Relaxed surfaces of HfMo7 (Im-3m)

Miller indices refer to the conventional cell with roughly a = 6.4 Å. A slab's termination, or an adsorbate's site, needn't be the most stable one. Unless it was free, the lattice is the bulk crystal's, which may come from another functional.

A (110) slab (3 Hf and 21 Mo atoms), relaxed in r2SCAN with the first 8 atoms held:
24
Lattice="5.5128 0 0 -1.8376 5.1975 0 0 0 26.2529" pbc="T T F"
Mo 0.919 1.299 12.001
Mo 3.675 1.299 12.001
Mo 0 3.898 12.001
Mo 2.756 3.898 12.001
Hf 0 0 14.252
Mo 2.756 0 14.252
Mo -0.919 2.599 14.252
Mo 1.838 2.599 14.252
Mo 0.89 1.258 7.54
Mo 2.785 3.939 7.54
Mo 3.681 1.295 7.625
Mo -0.006 3.902 7.625
Mo 0 0 9.734
Mo 2.756 0 9.73
Mo -0.919 2.599 9.73
Hf 1.838 2.599 9.751
Mo 0.924 1.307 16.517
Mo 3.649 1.318 16.518
Mo 0.026 3.879 16.518
Mo 2.751 3.89 16.517
Mo 0 0 18.607
Mo 2.756 0 18.632
Mo -0.919 2.599 18.632
Hf 1.838 2.599 18.852

A (211) slab (4 Hf and 28 Mo atoms), relaxed in r2SCAN with the first 16 atoms held:
32
Lattice="5.5128 0 0 0 9.0023 0 0 0 24.0956" pbc="T T F"
Mo 1.838 0 10.099
Mo 4.594 0 10.099
Hf 1.838 4.501 10.099
Mo 4.594 4.501 10.099
Mo 0 2.251 11.398
Mo 2.756 2.251 11.398
Mo 0 6.752 11.398
Mo 2.756 6.752 11.398
Mo 0.919 0 12.697
Hf 3.675 0 12.697
Mo 0.919 4.501 12.697
Mo 3.675 4.501 12.697
Mo 1.838 2.251 13.997
Mo 4.594 2.251 13.997
Mo 1.838 6.752 13.997
Mo 4.594 6.752 13.997
Hf 5.416 0 7.518
Mo 2.862 4.501 7.618
Mo 5.352 4.501 7.708
Mo 2.682 0 7.758
Mo 3.649 2.245 8.827
Mo 0.857 2.272 8.804
Mo 0.857 6.73 8.804
Mo 3.649 6.757 8.827
Mo 0.075 0 15.227
Mo 2.777 4.501 15.284
Mo 2.866 0 15.351
Hf 0.039 4.501 15.389
Mo 1.053 2.085 16.38
Mo 3.759 2.206 16.359
Mo 3.759 6.796 16.359
Mo 1.053 6.917 16.38

A (310) slab (6 Hf and 42 Mo atoms), relaxed in r2SCAN with the first 16 atoms held:
48
Lattice="6.3656 0 0 -3.1828 10.0649 0 0 0 26.0714" pbc="T T F"
Mo 1.591 0 11.526
Mo 4.774 0 11.526
Mo 0 5.032 11.526
Mo 3.183 5.032 11.526
Mo 1.591 3.019 12.532
Mo 4.774 3.019 12.532
Mo 0 8.052 12.532
Hf 3.183 8.052 12.532
Mo 0 1.006 13.539
Mo 3.183 1.006 13.539
Mo -1.591 6.039 13.539
Mo 1.591 6.039 13.539
Hf 0 4.026 14.545
Mo 3.183 4.026 14.545
Mo -1.591 9.058 14.545
Mo 1.591 9.058 14.545
Mo 0 2.792 7.709
Mo 3.183 2.978 7.729
Mo -1.742 8.185 7.737
Mo 1.742 8.185 7.737
Hf 0 6.04 8.308
Mo 1.579 1.054 8.456
Mo 4.787 1.054 8.456
Mo 3.183 6.154 8.584
Mo 1.598 4.022 9.473
Mo 4.767 4.022 9.473
Mo 0 9.033 9.503
Mo 3.183 9.095 9.543
Hf 3.183 2.008 10.539
Mo -1.572 7.01 10.499
Mo 1.572 7.01 10.499
Mo 0 2.014 10.569
Mo 1.595 1.999 15.526
Mo 4.771 1.999 15.526
Mo 0 7.063 15.506
Mo 3.183 7.034 15.582
Mo 0 0.015 16.594
Mo 1.609 5.032 16.581
Mo 4.757 5.032 16.581
Hf 0 10.039 16.6
Mo 3.183 2.95 17.531
Mo 0 2.985 17.547
Mo -1.614 7.984 17.549
Mo 1.614 7.984 17.549
Mo 0 6.228 18.302
Mo 1.502 1.235 18.398
Mo 4.864 1.235 18.398
Hf 3.183 5.956 18.582

A (321) slab (6 Hf and 42 Mo atoms), relaxed in r2SCAN with the first 16 atoms held:
48
Lattice="5.5128 0 0 -1.8376 13.7512 0 0 0 24.357" pbc="T T F"
Mo 0.919 3.438 10.903
Mo 3.675 3.438 10.903
Mo 0 10.313 10.903
Mo 2.756 10.313 10.903
Mo 1.838 0.982 11.753
Mo 4.594 0.982 11.753
Mo 0.919 7.858 11.753
Hf 3.675 7.858 11.753
Mo 1.838 5.402 12.604
Mo 4.594 5.402 12.604
Mo 0.919 12.278 12.604
Mo 3.675 12.278 12.604
Hf 0 2.947 13.454
Mo 2.756 2.947 13.454
Mo -0.919 9.822 13.454
Mo 1.838 9.822 13.454
Mo 2.884 13.247 7.643
Mo 0.862 6.472 7.745
Mo -0.14 13.223 7.748
Mo 3.604 6.344 7.755
Hf 1.776 3.848 8.248
Mo 0.792 10.739 8.445
Mo 4.546 3.913 8.489
Mo 3.61 10.804 8.484
Mo -0.965 8.359 9.131
Mo 2.72 1.447 9.219
Mo -0.024 1.466 9.222
Mo 1.818 8.356 9.231
Mo 0.031 5.876 10.041
Mo 2.757 5.873 10.029
Mo -0.915 12.757 10.07
Hf 1.842 12.768 10.056
Mo 0.903 0.487 14.314
Mo 3.658 0.49 14.29
Mo 0.04 7.344 14.318
Mo 2.759 7.352 14.293
Mo 3.681 4.931 15.124
Mo 0.957 4.892 15.158
Mo 2.754 11.796 15.159
Hf 0.004 11.761 15.265
Mo 1.934 2.487 15.879
Mo 1.004 9.269 15.902
Mo 3.686 9.289 15.852
Mo 4.697 2.485 15.997
Mo 0.02 0.136 16.615
Mo 2.83 0.248 16.648
Mo -0.871 6.875 16.589
Hf 1.912 6.84 16.845

A (111) slab (6 Hf and 42 Mo atoms), relaxed in r2SCAN with the first 16 atoms held:
48
Lattice="9.0023 0 0 4.5011 7.7962 0 0 0 25.1067" pbc="T T F"
Mo 2.251 1.299 11.175
Mo 6.752 1.299 11.175
Mo 4.501 5.197 11.175
Mo 9.002 5.197 11.175
Hf 4.501 2.599 12.094
Mo 9.002 2.599 12.094
Mo 6.752 6.497 12.094
Mo 11.253 6.497 12.094
Mo 0 0 13.013
Mo 4.501 0 13.013
Mo 2.251 3.898 13.013
Mo 6.752 3.898 13.013
Mo 2.251 1.299 13.932
Mo 6.752 1.299 13.932
Mo 4.501 5.197 13.932
Hf 9.002 5.197 13.932
Mo 0 0 7.621
Mo 4.501 0.3 7.82
Mo 2.51 3.748 7.82
Mo 6.492 3.748 7.82
Hf 9.002 5.197 8.33
Mo 2.152 1.242 8.561
Mo 6.85 1.242 8.561
Mo 4.501 5.311 8.561
Mo 4.501 2.599 9.055
Mo 9.002 2.597 9.295
Mo 6.751 6.497 9.295
Mo 11.254 6.497 9.295
Mo 6.784 3.917 10.25
Mo 11.22 3.917 10.25
Mo 9.002 7.759 10.25
Hf 0 0 10.303
Mo 4.501 2.599 14.881
Mo 9.002 2.606 14.876
Mo 6.758 6.493 14.876
Mo 11.247 6.493 14.876
Mo 4.501 0.04 15.777
Mo 2.285 3.878 15.777
Mo 6.717 3.878 15.777
Hf 0 0 15.878
Mo 2.284 1.319 16.581
Mo 6.718 1.319 16.581
Mo 4.501 5.159 16.581
Mo 9.002 5.197 16.627
Mo 9.002 2.658 17.309
Mo 6.803 6.467 17.309
Mo 11.202 6.467 17.309
Hf 4.501 2.599 17.594

A (411) slab (7 Hf and 49 Mo atoms), relaxed in r2SCAN with the first 24 atoms held:
56
Lattice="9.0023 0 0 -4.5011 9.5484 0 0 0 24.7525" pbc="T T F"
Mo 2.251 0 10.501
Mo 6.752 0 10.501
Mo 0 4.774 10.501
Mo 4.501 4.774 10.501
Mo 0 2.122 11.251
Hf 4.501 2.122 11.251
Mo -2.251 6.896 11.251
Mo 2.251 6.896 11.251
Mo 2.251 4.244 12.001
Mo 6.752 4.244 12.001
Mo 0 9.018 12.001
Mo 4.501 9.018 12.001
Mo 2.251 1.591 12.751
Mo 6.752 1.591 12.751
Hf 0 6.366 12.751
Mo 4.501 6.366 12.751
Mo 0 3.713 13.502
Mo 4.501 3.713 13.502
Mo -2.251 8.487 13.502
Mo 2.251 8.487 13.502
Hf 0 1.061 14.252
Mo 4.501 1.061 14.252
Mo -2.251 5.835 14.252
Mo 2.251 5.835 14.252
Mo 2.279 0.966 7.71
Mo 6.723 0.966 7.71
Mo 4.501 5.612 7.66
Mo 0 6.063 7.758
Hf 0 3.26 8.143
Mo -2.188 8.142 8.334
Mo 2.188 8.142 8.334
Mo 4.501 3.349 8.362
Mo 4.501 0.559 8.919
Mo 0 0.578 8.986
Mo -2.217 5.348 9.014
Mo 2.217 5.348 9.014
Mo 2.248 2.663 9.694
Mo 6.754 2.663 9.694
Hf 4.501 7.428 9.688
Mo 0 7.473 9.748
Mo 2.253 3.176 15.041
Mo 6.749 3.176 15.041
Mo 0 7.952 15.042
Mo 4.501 7.951 15.057
Mo 0 5.254 15.706
Mo 2.226 0.489 15.763
Mo 6.776 0.489 15.763
Hf 4.501 5.276 15.87
Mo 4.501 2.562 16.36
Mo -2.175 7.28 16.35
Mo 2.175 7.28 16.35
Mo 0 2.574 16.502
Mo 0 0.052 17.038
Mo -1.99 4.735 17.066
Mo 1.99 4.735 17.066
Hf 0 9.514 17.237
